Relaxed structures: Im-3m K(100) on Fm-3m HfB12(100)

1 cell of K(100) on 1 of HfB12(100), with [010] along [011]; the film is strained by −1.8% and −1.8% in the plane and +3.1% along its normal. The learned potential PET-MAD placed the film on the substrate, for up to three pairs of terminations. DFT then relaxed up to 6 Å on each side of the interface, with the rest of the substrate held and the rest of the film rigid, and the same atoms of each slab alone.

The interface (36 B, 3 Hf and 5 K atoms), relaxed in r2SCAN+rVV10:
44
Lattice="5.2068 0 0 0 5.2068 0 0 0 34.56" pbc="T T F"
B 3.691 0.273 6.53
B 4.933 1.516 6.526
B 2.062 0.059 6.796
B 5.146 3.142 6.798
Hf 2.689 2.523 7.062
B 1.004 4.203 7.672
B 0.925 0.887 7.765
B 4.324 4.284 7.769
B 4.389 0.821 8.022
B 1.737 3.471 9.04
B 1.727 1.683 9.076
B 3.525 3.482 9.077
B 3.52 1.689 9.181
B 0.858 2.616 10.333
B 2.59 4.35 10.334
Hf 5.205 0.003 10.373
B 2.566 0.817 10.364
B 4.39 2.641 10.364
B 1.719 1.719 11.605
B 3.487 1.719 11.605
B 1.719 3.487 11.605
B 3.487 3.487 11.605
B 0.869 0.872 12.796
B 4.303 0.904 12.808
B 0.908 4.299 12.819
B 4.335 4.338 12.799
Hf 2.602 2.609 13.899
B 3.446 0.038 14.07
B 5.169 1.763 14.067
B 0.027 3.445 14.071
B 1.764 5.18 14.068
B 1.022 1.026 15.248
B 4.184 4.188 15.259
B 4.528 0.683 15.443
B 0.679 4.531 15.445
B 1.984 1.995 16.329
B 3.219 3.232 16.339
B 3.575 1.631 16.36
B 1.62 3.584 16.379
K 0.262 0.285 18.165
K 2.843 2.854 19.388
K 0.246 0.24 22.65
K 2.857 2.837 25.339
K 0.268 0.234 28.162

The slab of Fm-3m HfB12(100) alone (36 B and 3 Hf atoms), relaxed in r2SCAN+rVV10:
39
Lattice="5.2068 0 0 0 5.2068 0 0 0 23.04" pbc="T T F"
B 3.691 0.273 6.625
B 4.933 1.516 6.621
B 2.062 0.059 6.891
B 5.146 3.142 6.893
Hf 2.689 2.523 7.157
B 1.004 4.203 7.766
B 0.925 0.887 7.86
B 4.324 4.284 7.864
B 4.389 0.821 8.117
B 1.737 3.471 9.135
B 1.727 1.683 9.171
B 3.525 3.482 9.172
B 3.52 1.689 9.276
B 0.858 2.616 10.428
B 2.59 4.35 10.429
Hf 5.205 0.003 10.467
B 2.566 0.817 10.459
B 4.39 2.641 10.459
B 1.719 1.719 11.7
B 3.487 1.719 11.7
B 1.719 3.487 11.7
B 3.487 3.487 11.7
B 0.861 0.864 12.873
B 4.302 0.905 12.915
B 0.911 4.296 12.929
B 4.342 4.345 12.873
Hf 2.596 2.61 13.86
B 3.453 0.024 14.17
B 5.183 1.753 14.17
B 0.006 3.443 14.168
B 1.763 5.202 14.168
B 1.027 1.025 15.394
B 4.181 4.179 15.392
B 4.554 0.652 15.564
B 0.658 4.548 15.554
B 3.586 1.619 16.393
B 2.016 2.009 16.395
B 3.197 3.19 16.393
B 1.626 3.579 16.38

The strained slab of Im-3m K(100) alone (5 K atoms), relaxed in r2SCAN+rVV10:
5
Lattice="5.2068 0 0 0 5.2068 0 0 0 25.6" pbc="T T F"
K 0.28 0.238 7.287
K 2.869 2.841 10.109
K 0.258 0.244 12.801
K 2.869 2.841 15.49
K 0.28 0.237 18.313

The interface (36 B, 3 Hf and 5 K atoms), relaxed in r2SCAN+rVV10:
44
Lattice="5.2068 0 0 0 5.2068 0 0 0 38.4" pbc="T T F"
B 0.997 0.992 7.703
B 4.22 4.213 7.7
B 4.622 0.585 7.798
B 0.588 4.624 7.784
B 1.96 1.957 8.539
B 3.253 3.252 8.539
B 1.576 3.632 8.75
B 3.636 1.574 8.76
B 4.365 2.642 9.95
B 2.637 4.362 9.949
B 2.561 0.844 9.95
B 0.848 2.566 9.95
Hf 0.002 5.203 10.204
B 1.711 1.711 11.217
B 3.48 1.729 11.215
B 1.731 3.478 11.22
B 3.499 3.498 11.214
B 0.884 0.884 12.418
B 4.323 0.884 12.418
B 0.884 4.323 12.418
B 4.323 4.323 12.418
Hf 2.592 2.61 13.529
B 1.785 0.039 13.682
B 3.47 0.024 13.714
B 5.181 1.74 13.713
B 5.167 3.426 13.685
B 0.937 4.279 14.889
B 0.91 0.864 14.979
B 4.338 0.873 15.013
B 4.347 4.303 14.984
B 1.831 3.392 16.019
B 1.746 1.665 16.252
B 3.563 3.489 16.279
B 3.62 1.598 16.384
Hf 0.096 5.133 17.072
B 2.533 0.6 17.307
B 4.663 2.666 17.262
B 1.117 2.829 17.512
B 2.375 4.131 17.499
K 3.143 2.33 20.009
K 0.621 4.93 22.62
K 3.255 2.359 25.439
K 0.658 4.956 28.128
K 3.277 2.352 30.951

The slab of Fm-3m HfB12(100) alone (36 B and 3 Hf atoms), relaxed in r2SCAN+rVV10:
39
Lattice="5.2068 0 0 0 5.2068 0 0 0 23.04" pbc="T T F"
B 0.997 0.992 6.62
B 4.22 4.213 6.617
B 4.622 0.585 6.714
B 0.588 4.624 6.701
B 1.96 1.957 7.456
B 3.253 3.252 7.455
B 3.636 1.574 7.677
B 1.576 3.632 7.667
B 2.561 0.844 8.867
B 0.848 2.566 8.867
B 4.365 2.642 8.866
B 2.637 4.362 8.866
Hf 0.002 5.203 9.121
B 1.711 1.711 10.134
B 3.48 1.729 10.132
B 1.731 3.478 10.137
B 3.499 3.498 10.131
B 0.884 0.884 11.335
B 4.323 0.884 11.335
B 0.884 4.323 11.335
B 4.323 4.323 11.335
Hf 2.614 2.615 12.445
B 5.166 1.782 12.601
B 5.183 3.468 12.632
B 1.782 5.167 12.601
B 3.468 5.184 12.632
B 0.916 0.917 13.815
B 4.333 0.917 13.896
B 0.917 4.333 13.895
B 4.338 4.338 13.929
B 1.817 1.816 14.935
B 3.541 1.737 15.196
B 1.737 3.541 15.195
B 3.62 3.619 15.295
Hf 0.096 0.095 15.974
B 4.631 2.549 16.202
B 2.55 4.63 16.201
B 2.368 1.089 16.422
B 1.091 2.368 16.422
